Relaxed structures from a DFT study of these cases:
- Mo(C6H6)2 adsorbed on a full inhibitor layer of bis(dimethylamino)dimethylsilane (bound by SiMe2(NMe2)2 + H* → SiC4H12N* + C2H7N; 1.8 per nm²) on amorphous Al2O3 with 7.2 OH per nm²
- the reaction Mo(C6H6)2 → Mo(C6H6)* + C6H6 at a full inhibitor layer of bis(dimethylamino)dimethylsilane (bound by SiMe2(NMe2)2 + H* → SiC4H12N* + C2H7N; 1.8 per nm²) on amorphous Al2O3 with 7.2 OH per nm²
- the reaction [C4H12NSi]* + Mo(C6H6)2 → [C4H12NSi]Mo(C6H6)* + C6H6 at a full inhibitor layer of bis(dimethylamino)dimethylsilane (bound by SiMe2(NMe2)2 + H* → SiC4H12N* + C2H7N; 1.8 per nm²) on amorphous Al2O3 with 7.2 OH per nm²
- Mo(C6H6)2 adsorbed on a full inhibitor layer of bis(dimethylamino)dimethylsilane (bound by SiMe2(NMe2)2 + H* → SiC4H12N* + C2H7N; 1.8 per nm²), less one molecule per cell, on amorphous Al2O3 with 7.2 OH per nm²
- the reaction Mo(C6H6)2 → Mo(C6H6)* + C6H6 at a full inhibitor layer of bis(dimethylamino)dimethylsilane (bound by SiMe2(NMe2)2 + H* → SiC4H12N* + C2H7N; 1.8 per nm²), less one molecule per cell, on amorphous Al2O3 with 7.2 OH per nm²
- the reaction [C4H12NSi]* + Mo(C6H6)2 → [C4H12NSi]Mo(C6H6)* + C6H6 at a full inhibitor layer of bis(dimethylamino)dimethylsilane (bound by SiMe2(NMe2)2 + H* → SiC4H12N* + C2H7N; 1.8 per nm²), less one molecule per cell, on amorphous Al2O3 with 7.2 OH per nm²

They can include metastable forms and reference structures, such as a clean host or a free molecule. Learned potentials proposed many of the starting structures, and made any amorphous part.

A slab (Al36C20H48MoN2O61Si2), relaxed in r2SCAN+rVV10 with the first 52 atoms held:
170
Lattice="10.3634 0 0 -0.0736 10.699 0 0 0 32.5" pbc="T T F"
H 0.559 4.656 6
H 9.607 0.713 6.199
H 5.632 10.403 6.731
O 0.467 5.129 6.829
O 9.748 10.666 6.761
H 9.216 6.821 7.071
O 5.081 10.394 7.52
H 5.85 3.325 7.611
H 1.074 0.032 7.696
O 8.667 6.339 7.703
O 9.895 2.857 7.856
O 7.309 9.059 7.923
O 7.394 1.112 8.008
O 5.21 2.731 8.013
O 2.407 3.369 8.13
Al 9.449 4.684 8.081
Al 1.776 5.05 8.104
O 2.843 6.349 8.106
Al 8.641 10.293 8.097
O 1.708 0.529 8.281
Al 1.059 2.227 8.485
Al 5.694 1.061 8.626
O 7.882 4.029 8.639
O 9.609 8.793 8.656
Al 8.473 2.212 8.85
Al 5.698 9.097 8.78
Al 8.071 7.672 8.858
O 3.776 9.044 9.201
Al 3.864 3.176 9.336
O 0.419 4.942 9.326
O 9.387 0.712 9.424
Al 3.141 7.388 9.432
O 4.031 1.361 9.509
O 6.329 7.542 9.528
Al 2.936 10.63 9.5
O 5.972 10.427 9.972
Al 6.879 4.149 10.114
O 0.801 2.328 10.245
O 5.134 4.168 10.174
Al 10.305 8.272 10.16
O 1.593 7.613 10.329
O 9.011 7.104 10.36
O 7.605 2.534 10.503
O 2.728 4.054 10.619
Al 0.226 0.58 10.739
O 4.096 6.629 10.674
Al 0.954 4.024 10.781
O 1.936 10.629 10.955
O 7.274 5.504 11.122
Al 5.875 6.843 11.183
O 9.971 9.604 11.252
Al 4.009 4.947 11.604
Al 5.88 10.117 11.641
Al 8.892 5.934 11.702
O 10.054 4.545 11.95
Al 8.01 1.812 12.087
Al 1.991 7.263 12.083
O 9.738 1.325 12.212
O 6.368 8.454 12.205
O 4.384 10.536 12.503
O 6.881 0.548 12.58
O 2.475 5.643 12.569
O 5.236 5.97 12.616
O 0.272 7.415 12.66
Al 2.549 10.395 12.689
O 4.51 3.566 12.763
Al 10.099 9.117 12.894
O 2.723 8.536 13.067
O 7.626 3.116 13.178
O 2.311 1.422 13.334
O 8.614 5.918 13.511
O 0.872 10.228 13.535
Al 0.393 1.207 13.712
Al 3.494 2.588 13.83
Al 6.009 3.341 13.774
Al 9.675 4.358 13.807
Al 7.069 8.525 13.89
O 8.818 8.6 13.942
Al 5.358 0.237 14.039
O 0.313 2.919 14.32
Al 2.272 5.351 14.316
Al 5.133 6.156 14.318
O 5.075 1.915 14.495
O 0.55 5.51 14.537
Al 9.961 7.04 14.457
H 1.249 3.248 14.644
O 2.637 3.737 14.812
O 6.492 7.156 14.812
O 6.636 10.02 14.812
O 9.4 0.936 14.943
O 6.048 4.725 14.897
O 3.493 6.572 14.858
Al 2.837 8.33 14.94
O 3.909 9.957 14.91
Al 7.642 5.623 15.093
O 0.97 8.06 15.197
O 8.649 4.123 15.336
Al 8.055 10.674 15.703
Al 9.154 2.51 15.887
O 8.856 6.732 15.942
H 3.939 10.043 15.878
H 0.754 8.35 16.11
H 8.543 7.585 16.319
O 7.655 1.542 16.539
O 3.072 8.507 16.703
O 8.5 9.38 16.766
H 4.56 1.198 16.911
H 9.396 9.339 17.126
H 5.101 4.92 17.239
H 1.026 5.934 17.177
O 10.191 2.589 17.268
H 0.458 3.312 17.305
H 2.739 5.527 17.384
H 4.33 3.368 17.552
H 5.339 10.472 17.555
H 1.662 10.607 17.562
C 5.167 0.825 17.739
C 1.9 6.077 17.821
Si 6.731 1.818 17.925
C 5.055 4.08 17.945
H 7.401 5.305 17.908
Si 2.347 7.88 17.999
N 6.363 3.477 18.107
N 0.812 8.769 18.151
H 0.137 0.06 18.29
C 1.011 10.214 18.346
H 4.558 0.858 18.645
H 8.349 3.984 18.586
C 7.352 4.427 18.572
H 1.687 5.618 18.789
H 4.67 4.464 18.899
H 1.971 2.149 18.988
H 10.074 7.173 18.976
H 7.944 0.12 19.209
C 10.277 8.226 19.177
H 9.32 8.758 19.169
C 7.762 1.191 19.34
H 1.46 10.452 19.321
H 8.735 1.686 19.386
H 4.348 7.581 19.398
C 3.411 8.134 19.51
H 10.32 3.464 19.575
H 7.116 4.804 19.577
H 3.666 9.186 19.656
C 1.997 2.803 19.853
C 0.844 3.556 20.188
H 0.332 8.315 20.191
H 7.251 1.336 20.296
H 4.041 2.313 20.411
H 2.924 7.766 20.418
C 3.16 2.894 20.656
H 9.962 10.676 21.055
C 0.859 4.411 21.318
H -0.027 4.978 21.58
H 1.95 10.021 21.629
C 3.175 3.747 21.788
C 0.162 0.408 21.921
Mo 1.415 2.313 22.006
C 2.025 4.506 22.118
C 1.493 0.042 22.242
H 4.061 3.808 22.409
H 8.827 1.645 22.463
C 9.84 1.356 22.719
H 2.031 5.145 22.994
C 2.139 0.627 23.359
H 3.16 0.357 23.597
C 0.12 1.937 23.839
C 1.451 1.573 24.16
H 9.963 2.672 24.442
H 1.948 2.029 25.008

A slab (Al36C20H48MoN2O61Si2), relaxed in r2SCAN+rVV10 with the first 52 atoms held:
170
Lattice="10.3634 0 0 -0.0736 10.699 0 0 0 32.5" pbc="T T F"
H 0.559 4.656 6
H 9.607 0.713 6.199
H 5.632 10.403 6.731
O 0.467 5.129 6.829
O 9.748 10.666 6.761
H 9.216 6.821 7.071
O 5.081 10.394 7.52
H 5.85 3.325 7.611
H 1.074 0.032 7.696
O 8.667 6.339 7.703
O 9.895 2.857 7.856
O 7.309 9.059 7.923
O 7.394 1.112 8.008
O 5.21 2.731 8.013
O 2.407 3.369 8.13
Al 9.449 4.684 8.081
Al 1.776 5.05 8.104
O 2.843 6.349 8.106
Al 8.641 10.293 8.097
O 1.708 0.529 8.281
Al 1.059 2.227 8.485
Al 5.694 1.061 8.626
O 7.882 4.029 8.639
O 9.609 8.793 8.656
Al 8.473 2.212 8.85
Al 5.698 9.097 8.78
Al 8.071 7.672 8.858
O 3.776 9.044 9.201
Al 3.864 3.176 9.336
O 0.419 4.942 9.326
O 9.387 0.712 9.424
Al 3.141 7.388 9.432
O 4.031 1.361 9.509
O 6.329 7.542 9.528
Al 2.936 10.63 9.5
O 5.972 10.427 9.972
Al 6.879 4.149 10.114
O 0.801 2.328 10.245
O 5.134 4.168 10.174
Al 10.305 8.272 10.16
O 1.593 7.613 10.329
O 9.011 7.104 10.36
O 7.605 2.534 10.503
O 2.728 4.054 10.619
Al 0.226 0.58 10.739
O 4.096 6.629 10.674
Al 0.954 4.024 10.781
O 1.936 10.629 10.955
O 7.274 5.504 11.122
Al 5.875 6.843 11.183
O 9.971 9.604 11.252
Al 4.009 4.947 11.604
Al 5.881 10.117 11.641
Al 8.892 5.934 11.702
O 10.055 4.547 11.952
Al 8.01 1.812 12.087
Al 1.992 7.263 12.084
O 9.739 1.325 12.213
O 6.368 8.452 12.203
O 4.385 10.535 12.5
O 6.883 0.547 12.579
O 2.475 5.642 12.57
O 5.236 5.97 12.616
O 0.274 7.417 12.664
Al 2.55 10.395 12.69
O 4.508 3.567 12.762
Al 10.1 9.118 12.895
O 2.724 8.535 13.068
O 7.624 3.117 13.175
O 2.311 1.424 13.332
O 8.616 5.921 13.511
O 0.872 10.229 13.537
Al 0.393 1.209 13.713
Al 3.494 2.589 13.829
Al 6.007 3.342 13.77
Al 9.678 4.361 13.809
Al 7.069 8.524 13.888
O 8.818 8.602 13.943
Al 5.358 0.237 14.036
O 0.317 2.922 14.319
Al 2.273 5.351 14.317
Al 5.131 6.155 14.318
O 5.075 1.915 14.489
O 0.552 5.512 14.543
Al 9.963 7.042 14.462
H 1.249 3.249 14.646
O 2.643 3.739 14.817
O 6.491 7.155 14.81
O 6.635 10.017 14.81
O 9.401 0.941 14.943
O 6.046 4.724 14.897
O 3.492 6.572 14.861
Al 2.837 8.33 14.941
O 3.901 9.965 14.903
Al 7.641 5.624 15.089
O 0.971 8.061 15.204
O 8.646 4.124 15.332
Al 8.058 10.669 15.697
Al 9.139 2.512 15.893
O 8.852 6.731 15.944
H 3.924 10.063 15.87
H 0.756 8.363 16.114
H 8.543 7.585 16.321
O 7.651 1.533 16.535
O 3.081 8.509 16.7
O 8.507 9.377 16.76
H 4.571 1.249 16.854
H 9.399 9.347 17.131
O 10.158 2.606 17.284
H 0.432 3.322 17.317
H 5.295 5.01 17.338
H 1.058 5.967 17.288
H 4.452 3.469 17.446
H 2.775 5.588 17.504
H 5.323 10.488 17.454
H 1.685 10.658 17.487
C 5.154 0.834 17.679
Si 6.734 1.782 17.93
C 1.929 6.136 17.931
C 5.161 4.117 17.963
Si 2.364 7.954 18.03
H 7.604 5.199 18.116
H 0.17 0.143 18.225
N 6.425 3.446 18.185
N 0.83 8.844 18.152
C 1.041 10.295 18.29
H 4.525 0.836 18.57
C 7.423 4.326 18.762
H 8.379 3.813 18.876
H 4.709 4.444 18.911
H 1.72 5.699 18.912
H 2.523 3.354 18.96
H 10.116 7.291 19.089
C -0.053 8.357 19.219
H 9.349 8.878 19.188
H 7.743 10.694 19.208
C 7.739 1.08 19.326
H 8.754 1.481 19.323
H 1.502 10.56 19.251
H 4.352 7.709 19.47
C 3.437 8.307 19.513
H 3.735 9.358 19.537
H 0.208 2.877 19.735
H 7.105 4.706 19.743
C 2.366 2.741 19.84
H 4.487 2.447 20.225
H 0.376 8.522 20.219
H 7.281 1.288 20.296
C 1.049 2.48 20.289
H 2.935 8.082 20.457
C 3.477 2.221 20.551
H 1.231 6.21 21.227
H 3.721 5.99 21.344
C 0.839 1.684 21.441
C 3.267 1.415 21.698
H 10.194 1.486 21.786
Mo 2.215 3.41 22.017
C 1.688 5.632 22.022
C 1.948 1.146 22.14
C 3.099 5.51 22.09
H 4.114 1.015 22.243
H 10.157 5.055 22.911
H 1.788 0.542 23.026
C 0.873 4.981 22.98
C 3.693 4.743 23.122
H 4.771 4.634 23.164
C 1.468 4.213 24.012
C 2.878 4.097 24.084
H 0.844 3.7 24.735
H 3.332 3.493 24.861

A slab (Al36C20H48MoN2O61Si2), relaxed in r2SCAN+rVV10 with the first 52 atoms held:
170
Lattice="10.3634 0 0 -0.0736 10.699 0 0 0 32.5" pbc="T T F"
H 0.559 4.656 6
H 9.607 0.713 6.199
H 5.632 10.403 6.731
O 0.467 5.129 6.829
O 9.748 10.666 6.761
H 9.216 6.821 7.071
O 5.081 10.394 7.52
H 5.85 3.325 7.611
H 1.074 0.032 7.696
O 8.667 6.339 7.703
O 9.895 2.857 7.856
O 7.309 9.059 7.923
O 7.394 1.112 8.008
O 5.21 2.731 8.013
O 2.407 3.369 8.13
Al 9.449 4.684 8.081
Al 1.776 5.05 8.104
O 2.843 6.349 8.106
Al 8.641 10.293 8.097
O 1.708 0.529 8.281
Al 1.059 2.227 8.485
Al 5.694 1.061 8.626
O 7.882 4.029 8.639
O 9.609 8.793 8.656
Al 8.473 2.212 8.85
Al 5.698 9.097 8.78
Al 8.071 7.672 8.858
O 3.776 9.044 9.201
Al 3.864 3.176 9.336
O 0.419 4.942 9.326
O 9.387 0.712 9.424
Al 3.141 7.388 9.432
O 4.031 1.361 9.509
O 6.329 7.542 9.528
Al 2.936 10.63 9.5
O 5.972 10.427 9.972
Al 6.879 4.149 10.114
O 0.801 2.328 10.245
O 5.134 4.168 10.174
Al 10.305 8.272 10.16
O 1.593 7.613 10.329
O 9.011 7.104 10.36
O 7.605 2.534 10.503
O 2.728 4.054 10.619
Al 0.226 0.58 10.739
O 4.096 6.629 10.674
Al 0.954 4.024 10.781
O 1.936 10.629 10.955
O 7.274 5.504 11.122
Al 5.875 6.843 11.183
O 9.971 9.604 11.252
Al 4.009 4.947 11.604
Al 5.881 10.118 11.642
Al 8.892 5.934 11.702
O 10.055 4.547 11.95
Al 8.011 1.812 12.087
Al 1.992 7.264 12.084
O 9.739 1.325 12.211
O 6.367 8.454 12.206
O 4.385 10.537 12.503
O 6.883 0.548 12.58
O 2.475 5.643 12.569
O 5.236 5.969 12.615
O 0.275 7.418 12.665
Al 2.55 10.396 12.69
O 4.509 3.565 12.761
Al 10.098 9.119 12.895
O 2.726 8.536 13.069
O 7.627 3.117 13.176
O 2.31 1.423 13.332
O 8.616 5.919 13.511
O 0.872 10.228 13.537
Al 0.392 1.207 13.711
Al 3.494 2.588 13.829
Al 6.009 3.341 13.768
Al 9.677 4.36 13.807
Al 7.069 8.526 13.891
O 8.818 8.6 13.944
Al 5.356 0.239 14.04
O 0.314 2.919 14.318
Al 2.273 5.352 14.317
Al 5.133 6.155 14.317
O 5.076 1.917 14.494
O 0.551 5.511 14.539
Al 9.964 7.042 14.461
H 1.249 3.248 14.643
O 2.638 3.737 14.813
O 6.492 7.155 14.811
O 6.633 10.021 14.814
O 9.394 0.937 14.936
O 6.049 4.723 14.893
O 3.494 6.572 14.857
Al 2.84 8.33 14.941
O 3.903 9.968 14.91
Al 7.643 5.623 15.089
O 0.975 8.058 15.205
O 8.65 4.123 15.336
Al 8.052 10.675 15.705
Al 9.156 2.511 15.885
O 8.853 6.731 15.943
H 3.928 10.056 15.878
H 0.764 8.337 16.125
H 8.54 7.583 16.32
O 7.666 1.542 16.552
O 3.091 8.507 16.701
O 8.498 9.378 16.763
H 4.572 1.331 16.972
H 9.392 9.341 17.128
H 1.087 5.917 17.188
O 10.212 2.576 17.251
H 0.484 3.295 17.283
H 5.454 5.086 17.335
H 2.8 5.531 17.429
H 4.557 3.577 17.473
H 1.67 10.599 17.525
H 5.305 10.563 17.571
C 5.179 0.92 17.782
C 1.948 6.076 17.846
Si 6.793 1.83 17.969
C 5.288 4.21 17.977
Si 2.378 7.886 18.006
H 7.773 5.21 18.138
H 0.139 0.05 18.237
N 6.529 3.501 18.22
N 0.838 8.766 18.152
C 1.019 10.217 18.314
H 4.591 0.956 18.703
C 7.547 4.359 18.798
H 1.723 5.625 18.815
H 8.48 3.815 18.945
H 4.843 4.568 18.914
H 2.44 2.078 19.009
H 10.113 7.176 19.007
H 7.89 0.028 19.212
C -0.057 8.235 19.187
H 9.346 8.758 19.169
C 7.812 1.11 19.349
H 1.457 10.487 19.285
H 8.827 1.513 19.355
H 4.393 7.608 19.384
H 0.219 3.069 19.475
C 3.456 8.16 19.503
H 3.712 9.214 19.632
C 2.326 2.758 19.846
H 7.221 4.77 19.764
C 1.055 3.328 20.111
H 0.36 8.347 20.2
H 7.356 1.301 20.323
H 2.983 7.801 20.422
H 4.402 2.626 20.483
C 3.43 3.067 20.679
C 0.893 4.22 21.2
H 10.176 0.008 21.298
H 10.283 4.651 21.406
H 2.139 9.99 21.416
C 3.267 3.958 21.769
Mo 1.751 2.273 22.002
C 1.999 4.538 22.027
C 0.46 0.393 22.079
C 1.744 10.692 22.141
H 4.109 4.19 22.41
H 1.871 5.206 22.871
C 10.316 1.32 23.022
H 9.283 1.642 22.962
C 2.669 0.521 23.143
H 3.711 0.225 23.178
C 0.803 1.847 24.027
C 2.161 1.447 24.087
H 0.42 2.572 24.735
H 2.815 1.863 24.844

A slab (Al36C14H42MoN2O61Si2), relaxed in r2SCAN+rVV10 with the first 52 atoms held:
158
Lattice="10.3634 0 0 -0.0736 10.699 0 0 0 32.5" pbc="T T F"
H 0.559 4.656 6
H 9.607 0.713 6.199
H 5.632 10.403 6.731
O 0.467 5.129 6.829
O 9.748 10.666 6.761
H 9.216 6.821 7.071
O 5.081 10.394 7.52
H 5.85 3.325 7.611
H 1.074 0.032 7.696
O 8.667 6.339 7.703
O 9.895 2.857 7.856
O 7.309 9.059 7.923
O 7.394 1.112 8.008
O 5.21 2.731 8.013
O 2.407 3.369 8.13
Al 9.449 4.684 8.081
Al 1.776 5.05 8.104
O 2.843 6.349 8.106
Al 8.641 10.293 8.097
O 1.708 0.529 8.281
Al 1.059 2.227 8.485
Al 5.694 1.061 8.626
O 7.882 4.029 8.639
O 9.609 8.793 8.656
Al 8.473 2.212 8.85
Al 5.698 9.097 8.78
Al 8.071 7.672 8.858
O 3.776 9.044 9.201
Al 3.864 3.176 9.336
O 0.419 4.942 9.326
O 9.387 0.712 9.424
Al 3.141 7.388 9.432
O 4.031 1.361 9.509
O 6.329 7.542 9.528
Al 2.936 10.63 9.5
O 5.972 10.427 9.972
Al 6.879 4.149 10.114
O 0.801 2.328 10.245
O 5.134 4.168 10.174
Al 10.305 8.272 10.16
O 1.593 7.613 10.329
O 9.011 7.104 10.36
O 7.605 2.534 10.503
O 2.728 4.054 10.619
Al 0.226 0.58 10.739
O 4.096 6.629 10.674
Al 0.954 4.024 10.781
O 1.936 10.629 10.955
O 7.274 5.504 11.122
Al 5.875 6.843 11.183
O 9.971 9.604 11.252
Al 4.009 4.947 11.604
Al 5.911 10.11 11.633
Al 8.887 5.946 11.694
O 10.034 4.552 11.93
Al 8.018 1.815 12.083
Al 1.99 7.256 12.079
O 9.741 1.322 12.2
O 6.385 8.455 12.217
O 4.417 10.538 12.466
O 6.916 0.532 12.582
O 2.466 5.636 12.584
O 5.244 5.968 12.615
O 0.264 7.411 12.652
Al 2.588 10.403 12.713
O 4.437 3.613 12.853
Al 10.108 9.118 12.894
O 2.741 8.523 13.048
O 7.634 3.156 13.141
O 2.314 1.453 13.329
O 8.586 5.925 13.506
O 0.89 10.223 13.534
Al 0.412 1.197 13.678
Al 6.008 3.384 13.745
Al 9.605 4.356 13.761
Al 7.082 8.555 13.908
Al 5.386 0.251 14.007
Al 3.501 2.565 13.97
O 8.829 8.606 13.954
O 0.259 2.919 14.249
Al 2.241 5.364 14.333
Al 5.13 6.17 14.316
O 5.162 1.924 14.445
Al 9.948 7.026 14.442
O 0.512 5.486 14.509
H 1.169 3.276 14.587
O 6.486 7.179 14.807
O 3.786 10.067 14.797
O 9.379 0.952 14.903
O 2.54 3.727 14.903
O 6.047 4.743 14.909
O 3.487 6.573 14.865
Al 2.839 8.356 14.923
O 6.654 10.063 14.856
Al 7.634 5.636 15.107
O 0.983 8.023 15.152
O 8.622 4.104 15.333
H 3.568 10.444 15.669
Al 8.164 0.005 15.772
Al 9.314 2.545 15.825
O 8.858 6.726 15.941
H 0.865 8.267 16.079
H 8.571 7.585 16.324
H 4.781 0.648 16.714
H 5.514 3.019 16.727
O 2.971 8.59 16.674
O 8.523 9.333 16.751
O 8.063 1.512 16.885
O 0.325 2.838 16.89
Mo 2.526 2.722 17.038
H 5.12 6.298 17.169
C 4.259 1.358 17.347
H 2.277 5.471 17.338
C 4.721 2.699 17.387
H 9.106 9.482 17.496
H 0.972 6.62 17.63
H 5.681 7.897 17.648
H 7.13 3.974 17.687
H 10.335 3.025 17.777
C 5.014 7.075 17.93
C 1.956 6.298 17.986
Si 3.236 7.672 17.993
H 2.739 10.605 18.069
C 3.169 0.925 18.156
C 4.102 3.613 18.276
H 4.408 4.649 18.296
H 8.263 5.185 18.32
H 0.102 0.452 18.435
Si 8.207 1.559 18.572
C 7.724 4.26 18.556
N 8.674 3.203 18.9
H 5.361 6.658 18.878
H 6.27 0.09 18.97
H 1.821 5.871 18.981
C 9.605 0.446 19.112
C 2.573 1.832 19.07
C 3.039 3.171 19.118
H 9.164 10.123 19.244
C 6.674 0.995 19.428
H 5.874 1.735 19.432
H 7.024 4.463 19.377
H 0.96 8.294 19.483
N 3.05 8.482 19.501
H 1.747 1.522 19.696
H 2.515 3.892 19.738
H 5.087 8.865 19.818
H 9.908 4.544 19.933
H 9.97 0.737 20.099
C 9.436 3.568 20.09
C 1.753 8.763 20.069
H 1.55 9.843 20.106
C 4.116 9.118 20.244
H 4.022 10.212 20.241
H 10.231 2.849 20.285
H 6.936 0.751 20.463
H 8.804 3.645 20.986
H 1.677 8.381 21.098
H 4.113 8.781 21.291

A slab (Al36C8H36N2O61Si2), relaxed in r2SCAN+rVV10 with the first 52 atoms held:
145
Lattice="10.3634 0 0 -0.0736 10.699 0 0 0 27.5" pbc="T T F"
H 0.559 4.656 6
H 9.607 0.713 6.199
H 5.632 10.403 6.731
O 0.467 5.129 6.829
O 9.748 10.666 6.761
H 9.216 6.821 7.071
O 5.081 10.394 7.52
H 5.85 3.325 7.611
H 1.074 0.032 7.696
O 8.667 6.339 7.703
O 9.895 2.857 7.856
O 7.309 9.059 7.923
O 7.394 1.112 8.008
O 5.21 2.731 8.013
O 2.407 3.369 8.13
Al 9.449 4.684 8.081
Al 1.776 5.05 8.104
O 2.843 6.349 8.106
Al 8.641 10.293 8.097
O 1.708 0.529 8.281
Al 1.059 2.227 8.485
Al 5.694 1.061 8.626
O 7.882 4.029 8.639
O 9.609 8.793 8.656
Al 8.473 2.212 8.85
Al 5.698 9.097 8.78
Al 8.071 7.672 8.858
O 3.776 9.044 9.201
Al 3.864 3.176 9.336
O 0.419 4.942 9.326
O 9.387 0.712 9.424
Al 3.141 7.388 9.432
O 4.031 1.361 9.509
O 6.329 7.542 9.528
Al 2.936 10.63 9.5
O 5.972 10.427 9.972
Al 6.879 4.149 10.114
O 0.801 2.328 10.245
O 5.134 4.168 10.174
Al 10.305 8.272 10.16
O 1.593 7.613 10.329
O 9.011 7.104 10.36
O 7.605 2.534 10.503
O 2.728 4.054 10.619
Al 0.226 0.58 10.739
O 4.096 6.629 10.674
Al 0.954 4.024 10.781
O 1.936 10.629 10.955
O 7.274 5.504 11.122
Al 5.875 6.843 11.183
O 9.971 9.604 11.252
Al 4.009 4.947 11.604
Al 5.881 10.117 11.64
Al 8.893 5.934 11.702
O 10.054 4.544 11.951
Al 8.009 1.813 12.087
Al 1.991 7.263 12.082
O 9.737 1.324 12.214
O 6.366 8.453 12.206
O 4.386 10.537 12.499
O 6.88 0.549 12.581
O 2.476 5.644 12.569
O 5.236 5.969 12.619
O 0.271 7.411 12.659
Al 2.552 10.397 12.69
O 4.508 3.566 12.759
Al 10.101 9.114 12.894
O 2.723 8.536 13.065
O 7.623 3.122 13.172
O 2.31 1.423 13.332
O 8.611 5.913 13.512
O 0.872 10.227 13.536
Al 0.392 1.206 13.713
Al 3.494 2.589 13.828
Al 6.006 3.347 13.767
Al 9.67 4.353 13.808
Al 7.068 8.526 13.891
O 8.816 8.594 13.935
Al 5.365 0.242 14.033
O 0.314 2.918 14.32
Al 2.268 5.353 14.315
Al 5.127 6.158 14.321
O 5.079 1.919 14.488
O 0.546 5.508 14.541
Al 9.955 7.035 14.458
H 1.25 3.249 14.643
O 2.639 3.74 14.809
O 6.489 7.155 14.81
O 6.639 10.023 14.814
O 9.404 0.936 14.949
O 6.037 4.723 14.908
O 3.487 6.577 14.863
Al 2.833 8.335 14.937
O 3.903 9.972 14.898
Al 7.639 5.621 15.093
O 0.965 8.059 15.193
O 8.639 4.111 15.336
Al 8.064 10.661 15.712
Al 9.165 2.507 15.903
O 8.85 6.724 15.943
H 3.911 10.082 15.863
H 0.741 8.384 16.09
H 8.543 7.582 16.316
O 7.689 1.515 16.58
O 3.061 8.534 16.698
O 8.509 9.34 16.737
H 4.639 1.458 16.913
H 9.391 9.32 17.134
H 1.055 6.004 17.246
O 10.202 2.614 17.277
H 0.449 3.351 17.333
H 6.139 4.026 17.349
H 1.723 -0.001 17.426
H 5.166 10.594 17.512
H 2.748 5.607 17.583
C 5.149 0.962 17.741
C 1.885 6.179 17.938
Si 6.813 1.757 17.999
Si 2.334 7.991 18.028
H 0.125 0.186 18.145
N 0.81 8.898 18.144
C 6.71 3.605 18.181
H 7.703 4.064 18.181
C 1.002 10.353 18.234
H 4.521 1.052 18.63
H 1.602 5.773 18.912
H 6.213 3.878 19.114
H 10.066 7.373 19.089
C 10.279 8.435 19.21
H 9.329 8.974 19.166
H 1.454 10.658 19.191
N 7.557 1.03 19.357
H 4.348 7.765 19.427
H 9.114 2.438 19.454
C 3.413 8.326 19.511
H 6.218 10.05 19.469
H 3.673 9.385 19.582
C 8.639 1.68 20.076
C 6.931 10.602 20.079
H 0.341 8.598 20.212
H 9.413 0.949 20.34
H 2.936 8.032 20.449
H 7.726 9.904 20.368
H 6.496 0.215 21.004
H 8.287 2.142 21.011
